Relaxed surfaces of MgP2Mn2O2Sr2 (P-3m1)

Miller indices refer to the conventional cell with roughly a = 4.1 Å, c = 11.3 Å. A slab's termination, or an adsorbate's site, needn't be the most stable one. Unless it was free, the lattice is the bulk crystal's, which may come from another functional.

A (0001) slab (4 Mg, 8 Mn, 8 O, 8 P and 8 Sr atoms), relaxed in r2SCAN with the first 8 atoms held:
36
Lattice="7.181 0 0 0 8.217 0 0 0 24.9312" pbc="T T F"
P 1.166 2.057 11.551
P 4.756 4.106 11.551
P 1.166 6.166 11.551
P 4.756 8.214 11.551
Mn 5.948 2.064 12.269
Mn 2.357 4.099 12.269
Mn 5.948 6.173 12.269
Mn 2.357 8.207 12.269
Mn 1.206 2.061 8.038
Mn 4.796 4.102 8.038
Mn 1.206 6.169 8.038
Mn 4.796 8.211 8.038
P 5.992 2.059 8.378
P 2.401 4.104 8.378
P 5.992 6.167 8.378
P 2.401 8.213 8.378
Mg 7.17 0.009 9.998
Mg 3.579 2.045 9.998
Mg 7.17 4.117 9.998
Mg 3.579 6.154 9.998
Sr 4.74 0.005 14.54
Sr 1.149 2.049 14.54
O 5.946 2.06 14.498
O 2.355 4.102 14.498
Sr 4.74 4.113 14.54
Sr 1.149 6.158 14.54
O 5.946 6.169 14.498
O 2.355 8.211 14.498
O 4.743 0.004 17.075
O 1.152 2.051 17.075
Sr 5.948 2.058 17.135
Sr 2.358 4.105 17.135
O 4.743 4.112 17.075
O 1.152 6.159 17.075
Sr 5.948 6.166 17.135
Sr 2.358 8.214 17.135

A (01-13) slab (16 Mg, 32 Mn, 32 O, 32 P and 32 Sr atoms), relaxed in r2SCAN:
144
Lattice="8.217 0 0 0 31.7311 0 0 0 26.1137" pbc="T T F"
O 0.005 13.445 8.081
O 4.113 13.445 8.081
O 2.049 29.311 8.081
O 6.158 29.311 8.081
Sr 2.058 14.433 8.227
Sr 6.167 14.433 8.227
Sr 4.104 30.299 8.227
Sr 8.213 30.299 8.227
P 2.038 6.885 9.178
P 6.146 6.885 9.178
Sr 0.007 11.412 9.194
Sr 4.115 11.412 9.194
P 0.017 22.751 9.178
P 4.125 22.751 9.178
Sr 2.048 27.277 9.194
Sr 6.156 27.277 9.194
Mn 0.015 1.966 9.276
Mn 4.124 1.966 9.276
Mn 2.039 17.832 9.276
Mn 6.147 17.832 9.276
P 2.084 3.115 9.398
P 6.192 3.115 9.398
P 4.079 18.981 9.398
P 8.188 18.981 9.398
Mg 4.103 5.08 9.523
Mg 8.212 5.08 9.523
Mg 2.06 20.946 9.523
Mg 6.168 20.946 9.523
Mn 4.099 7.875 9.693
Mn 8.207 7.875 9.693
Mn 2.064 23.74 9.693
Mn 6.173 23.74 9.693
O 0.016 0.159 10.177
O 4.124 0.159 10.177
O 2.038 16.024 10.177
O 6.147 16.024 10.177
O 2.062 12.023 10.295
O 6.17 12.023 10.295
O 4.101 27.888 10.295
O 8.21 27.888 10.295
Sr 2.072 0.727 11.329
Sr 6.18 0.727 11.329
Sr 4.091 16.592 11.329
Sr 8.199 16.592 11.329
P 4.105 9.299 11.582
P 8.214 9.299 11.582
P 2.058 25.164 11.582
P 6.166 25.164 11.582
Mn 2.07 10.585 11.749
Mn 6.179 10.585 11.749
Mn 4.093 26.45 11.749
Mn 8.201 26.45 11.749
Mn 2.073 3.943 11.785
Mn 6.181 3.943 11.785
Sr 2.04 13.807 11.848
Sr 6.148 13.807 11.848
Mn 4.09 19.808 11.785
Mn 8.199 19.808 11.785
Sr 0.014 29.672 11.848
Sr 4.123 29.672 11.848
Mg 2.032 7.325 11.868
Mg 6.141 7.325 11.868
Mg 0.022 23.191 11.868
Mg 4.131 23.191 11.868
P 0 5.227 12.156
P 4.109 5.227 12.156
P 2.054 21.093 12.156
P 6.163 21.093 12.156
O 4.092 14.631 12.915
O 8.201 14.631 12.915
O 2.071 30.496 12.915
O 6.179 30.496 12.915
O 2.071 2.31 13.199
O 6.179 2.31 13.199
O 4.092 18.176 13.199
O 8.201 18.176 13.199
P 2.054 11.714 13.958
P 6.163 11.714 13.958
P 0 27.579 13.958
P 4.109 27.579 13.958
Mg 0.022 9.616 14.246
Mg 4.131 9.616 14.246
Mg 2.032 25.481 14.246
Mg 6.141 25.481 14.246
Sr 0.014 3.134 14.265
Sr 4.123 3.134 14.265
Mn 4.09 12.998 14.329
Mn 8.199 12.998 14.329
Sr 2.04 19 14.265
Sr 6.148 19 14.265
Mn 2.073 28.864 14.329
Mn 6.181 28.864 14.329
Mn 4.093 6.356 14.365
Mn 8.201 6.356 14.365
Mn 2.07 22.222 14.365
Mn 6.179 22.222 14.365
P 2.058 7.642 14.531
P 6.166 7.642 14.531
P 4.105 23.508 14.531
P 8.214 23.508 14.531
Sr 2.072 0.349 14.785
Sr 6.18 0.349 14.785
Sr 4.091 16.214 14.785
Sr 8.199 16.214 14.785
O 4.101 4.918 15.819
O 8.21 4.918 15.819
O 2.062 20.784 15.819
O 6.17 20.784 15.819
O 0.016 0.917 15.937
O 4.124 0.917 15.937
O 2.038 16.782 15.937
O 6.147 16.782 15.937
Mn 2.064 9.066 16.42
Mn 6.173 9.066 16.42
Mn 4.099 24.932 16.42
Mn 8.207 24.932 16.42
Mg 2.06 11.86 16.591
Mg 6.168 11.86 16.591
Mg 4.103 27.726 16.591
Mg 8.212 27.726 16.591
P 4.079 13.826 16.715
P 8.188 13.826 16.715
P 2.084 29.691 16.715
P 6.192 29.691 16.715
Mn 2.039 14.975 16.838
Mn 6.147 14.975 16.838
Mn 0.015 30.84 16.838
Mn 4.124 30.84 16.838
Sr 2.048 5.529 16.92
Sr 6.156 5.529 16.92
P 0.017 10.055 16.936
P 4.125 10.055 16.936
Sr 0.007 21.395 16.92
Sr 4.115 21.395 16.92
P 2.038 25.921 16.936
P 6.146 25.921 16.936
Sr 4.104 2.507 17.887
Sr 8.213 2.507 17.887
Sr 2.058 18.373 17.887
Sr 6.167 18.373 17.887
O 2.049 3.496 18.033
O 6.158 3.496 18.033
O 0.005 19.361 18.033
O 4.113 19.361 18.033

A (01-12) slab (8 Mg, 16 Mn, 16 O, 16 P and 16 Sr atoms, net moment 0.4 μB), relaxed in r2SCAN with the first 26 atoms held:
72
Lattice="8.217 0 0 0 13.7045 0 0 0 27.6821" pbc="T T F"
Mn 4.099 6.898 11.602
Mn 8.207 6.898 11.602
Sr 2.053 12.933 12.147
Sr 6.161 12.933 12.147
Sr 0.001 10.077 12.464
Sr 4.11 10.077 12.464
Mn 2.064 2.408 13.01
Mn 6.173 2.408 13.01
O 2.057 10.631 13.538
O 6.165 10.631 13.538
P 4.106 3.64 13.656
P 8.214 3.64 13.656
Mg 2.045 5.583 13.841
Mg 6.154 5.583 13.841
P 4.106 7.527 14.026
P 8.214 7.527 14.026
O 2.057 0.536 14.144
O 6.165 0.536 14.144
Mn 2.064 8.759 14.673
Mn 6.173 8.759 14.673
Sr 0.001 1.09 15.218
Sr 4.11 1.09 15.218
Sr 2.053 11.938 15.535
Sr 6.161 11.938 15.535
Mn 4.099 4.269 16.08
Mn 8.207 4.269 16.08
Mg 6.284 1.32 7.939
P 4.211 2.717 8.357
P 8.157 2.967 8.368
O 6.13 10.522 8.645
O 2.068 10.608 8.628
Sr 8.174 11.604 8.704
Sr 4.132 11.668 8.692
Mn 2.11 3.53 9.067
Mn 6.16 3.841 9.277
Sr 2.057 8.425 9.356
Sr 6.149 8.36 9.365
Mn 0.014 0.932 9.975
Mn 4.128 1.001 10.105
O 4.101 8.61 10.609
O 8.214 8.611 10.596
P 2.071 1.851 10.789
P 6.179 1.889 10.781
P 2.068 5.641 10.787
P 6.163 5.661 10.925
O 0.005 12.773 10.889
O 4.111 12.828 10.897
Mg 0.08 3.944 11.104
Mg 4.059 3.955 11.158
Mg 8.168 7.211 16.524
Mg 4.188 7.222 16.578
P 2.054 5.505 16.757
O 0.002 12.043 16.785
O 4.113 12.098 16.793
P 6.177 5.525 16.895
P 2.07 9.277 16.901
P 6.18 9.316 16.893
O 4.106 2.555 17.086
O 8.209 2.557 17.073
Mn 0.019 10.165 17.577
Mn 4.123 10.234 17.707
Sr 6.166 2.741 18.326
Sr 2.04 2.806 18.317
Mn 2.052 7.326 18.405
Mn 6.219 7.637 18.615
O 2.022 0.644 19.037
Sr 0.024 13.202 18.99
Sr 4.065 13.267 18.978
O 6.177 0.558 19.054
P 4.049 8.2 19.314
P 0.103 8.45 19.325
Mg 2.176 9.846 19.743

A (01-14) slab (12 Mg, 24 Mn, 24 O, 24 P and 24 Sr atoms), relaxed in r2SCAN with the first 36 atoms held:
108
Lattice="8.217 0 0 0 18.477 0 0 0 27.8161" pbc="T T F"
Sr 2.053 1.958 12.255
Sr 6.161 1.958 12.255
P 4.106 15.773 12.298
P 8.214 15.773 12.298
O 4.106 6.443 12.455
O 8.215 6.443 12.455
Mn 2.064 17.15 12.498
Mn 6.173 17.15 12.498
Mg 2.045 13.879 12.769
Mg 6.154 13.879 12.769
Mn 2.064 10.608 13.041
Mn 6.173 10.608 13.041
O 4.106 2.837 13.084
O 8.215 2.837 13.084
P 4.106 11.984 13.24
P 8.214 11.984 13.24
Sr 2.053 7.323 13.284
Sr 6.161 7.323 13.284
Sr 0.001 4.734 14.532
Sr 4.11 4.734 14.532
P 2.057 0.072 14.576
P 6.166 0.072 14.576
O 2.057 9.219 14.732
O 6.165 9.219 14.732
Mn 4.099 1.449 14.776
Mn 8.207 1.449 14.776
Mg 0.009 16.655 15.047
Mg 4.117 16.655 15.047
Mn 4.099 13.383 15.318
Mn 8.207 13.383 15.318
O 2.057 5.613 15.361
O 6.165 5.613 15.361
P 2.057 14.76 15.518
P 6.166 14.76 15.518
Sr 0.001 10.098 15.561
Sr 4.11 10.098 15.561
Sr 2.059 14.537 7.747
Sr 6.17 14.939 7.745
P 0.037 10.549 7.955
P 4.128 10.511 7.987
Sr 2.054 2.146 8.188
O 0.055 1.094 8.322
O 4.051 1.092 8.32
Mg 2.031 8.544 8.314
Mn 6.178 11.553 8.256
Sr 6.161 1.934 8.526
Mg 6.2 8.766 8.461
O 0.069 15.543 8.539
O 4.049 15.537 8.538
P 4.086 6.694 8.626
P 8.188 6.706 8.625
Mn 2.042 5.579 8.797
Mn 6.153 5.562 8.774
Mn 2.077 11.106 8.967
Sr 0.062 17.743 9.817
Sr 4.049 17.74 9.815
O 2.041 3.959 9.937
O 6.152 3.962 9.969
P 6.177 13.149 10.062
P 2.076 13.092 10.245
Mn 0.024 14.463 10.27
Mn 4.09 14.466 10.275
Mg 4.315 11.327 10.643
Mg 8.053 11.312 10.637
Mn 0.001 7.868 10.822
Mn 4.093 7.901 10.796
O 6.165 0.048 10.854
Sr 4.091 4.545 10.983
Sr 8.211 4.538 10.988
P 6.182 9.214 11.047
P 2.036 9.262 10.95
O 2.058 18.465 10.984
P 8.198 2.843 16.769
Sr 2.072 7.512 16.833
Sr 6.169 7.519 16.828
O 4.105 12.069 16.833
P 4.127 2.794 16.866
Mn 2.069 4.156 17.02
Mn 6.162 4.189 16.994
O 8.215 12.008 16.962
Mg 1.847 0.729 17.174
Mg 6.327 0.745 17.179
Mn 2.073 16.068 17.542
Mn 6.139 16.071 17.546
P 4.087 17.442 17.571
O 0.01 8.095 17.847
P 8.203 17.385 17.754
O 4.121 8.098 17.879
Sr 2.114 12.794 18.001
Sr 6.1 12.791 17.999
Mn 4.086 0.95 18.849
Mn 0.01 6.494 19.042
Mn 4.121 6.478 19.019
P 2.076 5.362 19.19
P 6.191 5.351 19.192
Sr 0.002 10.122 19.29
O 2.113 14.996 19.278
O 6.094 14.991 19.277
Mg 8.179 3.29 19.355
Mg 4.132 3.512 19.502
O 2.111 10.965 19.496
O 6.108 10.962 19.494
Mn 8.202 0.503 19.56
Sr 4.109 9.91 19.628
P 2.035 1.546 19.83
P 6.126 1.508 19.861
Sr 8.21 15.595 20.071
Sr 4.104 15.996 20.069
